Relaxed structures from a DFT study of C on Al's site next to Ga on Al's site in Al2O3 (R-3c)

They can include metastable forms, forms that only their symmetry keeps from distorting, and reference structures, such as a clean host or a free molecule. Many lattices were held, and may come from another functional. Learned potentials proposed many of the starting structures, and made any amorphous part.

A supercell with the defect (74 Al, 1 C, 1 Ga and 114 O atoms, charge +1), relaxed in r2SCAN:
190
Lattice="4.7596 10.9917 -4.3321 7.1393 -9.6178 -4.3321 -11.8989 -1.374 -4.3321" pbc="T T T"
Al 0.012 -0.005 -11.073
Al 0.01 -2.747 -10.574
Al -2.375 1.366 -10.589
Al 2.367 1.395 -10.584
O -3.108 -5.388 -9.754
O -0.914 -4.126 -9.756
O -3.099 -2.861 -9.752
O 1.679 -2.852 -9.761
O -0.716 -1.254 -9.758
O 4.075 -1.258 -9.779
O -3.298 0.002 -9.753
O -0.72 1.26 -9.753
O -0.932 4.104 -9.75
O -3.123 5.348 -9.752
O 1.475 0.007 -9.749
O 6.234 0.027 -9.708
O 4.024 1.28 -9.724
O -3.112 2.842 -9.748
O 1.645 2.879 -9.739
Al -2.324 6.81 -9.013
Al -4.757 -5.496 -8.903
Al -0.005 -5.49 -8.912
Al -2.38 -1.373 -8.906
Al 2.392 -1.367 -8.907
Al -4.763 2.738 -8.913
Al -0.008 2.748 -8.91
Al 4.729 2.779 -8.876
Al 7.141 -1.375 -8.831
Al -4.755 -8.249 -8.424
Al -2.392 -4.113 -8.409
Al 2.38 -4.131 -8.419
Al -4.761 -0.021 -8.406
Al 0.006 0.002 -8.427
Al 4.771 0.015 -8.377
Al 9.529 -0.017 -8.38
Al -2.383 4.106 -8.436
Al 2.352 4.156 -8.419
Al -4.713 8.249 -8.421
O -3.823 -9.625 -7.583
O -6.41 -8.375 -7.588
O -1.649 -8.351 -7.569
O -4.024 -6.773 -7.576
O 0.73 -6.762 -7.576
O -6.231 -5.545 -7.628
O -1.456 -5.488 -7.571
O 3.298 -5.517 -7.581
O -4.035 -4.25 -7.598
O 0.74 -4.235 -7.588
O 5.478 -4.248 -7.571
O -6.422 -2.633 -7.606
O -1.602 -2.63 -7.627
O 3.123 -2.636 -7.602
O 7.866 -2.641 -7.569
O -3.823 -1.374 -7.589
O 0.941 -1.369 -7.59
O 5.682 -1.371 -7.568
O 10.462 -1.379 -7.571
O -6.437 -0.081 -7.618
O -1.636 -0.104 -7.585
O 3.116 -0.107 -7.589
O 7.874 -0.115 -7.567
O -4.037 1.48 -7.567
O 0.73 1.498 -7.584
O 5.483 1.503 -7.568
O 10.253 1.475 -7.59
O -1.461 2.75 -7.57
O 8.059 2.734 -7.598
O -6.221 2.759 -7.594
O 3.285 2.774 -7.576
O -4.024 4.016 -7.58
O 0.707 4.045 -7.573
O 5.472 4.026 -7.579
O -6.386 5.614 -7.583
O -1.655 5.629 -7.571
O 3.025 5.671 -7.565
O -3.736 6.91 -7.567
O -6.377 8.133 -7.579
O -3.986 9.729 -7.574
O 0.657 7.106 -7.525
O -1.301 8.23 -7.519
Al -7.139 -6.888 -6.755
Al 0.02 -2.744 -6.755
Al -7.156 1.387 -6.757
Al -2.38 -6.857 -6.735
Al 2.378 -6.869 -6.736
Al 4.755 -2.754 -6.723
Al 9.527 -2.751 -6.723
Al -2.379 1.365 -6.739
Al 2.38 1.383 -6.74
Al 7.14 1.379 -6.721
Al -0.069 5.443 -6.676
Al -4.752 5.499 -6.743
Al 4.758 5.5 -6.742
Al -2.393 9.699 -6.666
Al -4.757 -2.773 -6.582
Al -4.77 -5.505 -6.282
Al 0.01 -5.494 -6.263
Al -7.154 -1.375 -6.296
Al -2.36 -1.401 -6.294
Al 2.385 -1.37 -6.258
Al -9.528 2.749 -6.256
Al -0.006 2.727 -6.253
Al -4.76 2.77 -6.271
Al 7.138 6.857 -6.264
Al 2.337 -9.546 -6.188
Al 4.761 -5.504 -6.239
Al 7.141 -1.377 -6.212
Al 4.755 2.753 -6.24
Al -2.416 6.797 -6.188
Al 2.461 6.868 -6.186
O -5.546 -4.099 -5.526
O -3.211 -2.762 -5.522
O -5.558 -1.475 -5.53
O 4.016 -9.776 -5.444
O 6.411 -8.152 -5.416
O 1.623 -8.102 -5.389
O 3.834 -6.89 -5.42
O -0.935 -6.843 -5.4
O -3.13 -5.576 -5.38
O 1.656 -5.605 -5.417
O 6.418 -5.623 -5.422
O -0.694 -4.008 -5.42
O 4.026 -4.017 -5.423
O -8.028 -2.754 -5.384
O 6.213 -2.758 -5.423
O 1.475 -2.747 -5.42
O -10.227 -1.492 -5.408
O -0.705 -1.494 -5.421
O 4.027 -1.487 -5.425
O -7.868 0.123 -5.416
O -3.056 0.077 -5.396
O 1.65 0.115 -5.42
O 6.41 0.117 -5.42
O -10.443 1.366 -5.42
O -0.922 1.365 -5.406
O 3.827 1.375 -5.421
O -5.733 1.452 -5.433
O -3.124 2.608 -5.399
O 1.64 2.644 -5.417
O 6.411 2.641 -5.421
O -7.89 2.651 -5.415
O -5.492 4.243 -5.42
O -0.744 4.22 -5.4
O 4.013 4.251 -5.428
O -3.308 5.455 -5.398
O 1.43 5.527 -5.447
O 6.218 5.489 -5.42
O -0.76 6.758 -5.382
O 4.071 6.769 -5.397
O 1.671 8.321 -5.377
O 6.44 8.349 -5.402
O 3.858 9.607 -5.399
Al -2.359 -4.048 -4.677
Ga -4.825 -0.035 -4.724
Al 4.762 -8.258 -4.575
Al 2.389 -4.121 -4.579
Al -9.509 0.004 -4.578
Al 0.005 -0.012 -4.58
Al 4.764 -0.009 -4.575
Al 2.37 4.125 -4.575
Al -2.39 4.079 -4.544
Al 4.804 8.254 -4.545
Al 2.375 -6.866 -4.084
Al 0.015 -2.748 -4.104
Al 4.776 -2.748 -4.078
Al -2.383 1.338 -4.081
Al -7.154 1.389 -4.096
Al 2.376 1.371 -4.094
Al 4.768 5.499 -4.088
Al -0.016 5.495 -4.049
O 3.104 -5.393 -3.253
O 3.095 2.867 -3.257
O 0.915 4.122 -3.258
O 3.101 5.394 -3.269
O 0.916 -4.122 -3.249
O -1.67 -2.878 -3.239
O 3.114 -2.869 -3.242
C -4.758 -2.76 -3.211
O -4.111 -1.638 -3.164
O 0.73 -1.273 -3.239
O -6.216 0.008 -3.203
O -1.472 -0.042 -3.24
O 3.286 -0.003 -3.246
O -4.02 1.178 -3.204
O 0.72 1.251 -3.249
O -1.658 2.834 -3.244
Al 2.387 -1.387 -2.405
Al -0.003 2.739 -2.405
Al -2.299 -1.412 -2.34
Al 0.026 -0.001 -1.921

The perfect crystal (Al2O3), relaxed in r2SCAN with the lattice held:
{"group": "R-3c", "cell": {"a": 4.76, "c": 12.996}, "sites": [["Al", "12c", 0, 0, 0.1481], ["O", "18e", 0, 0.3064, 0.25]]}
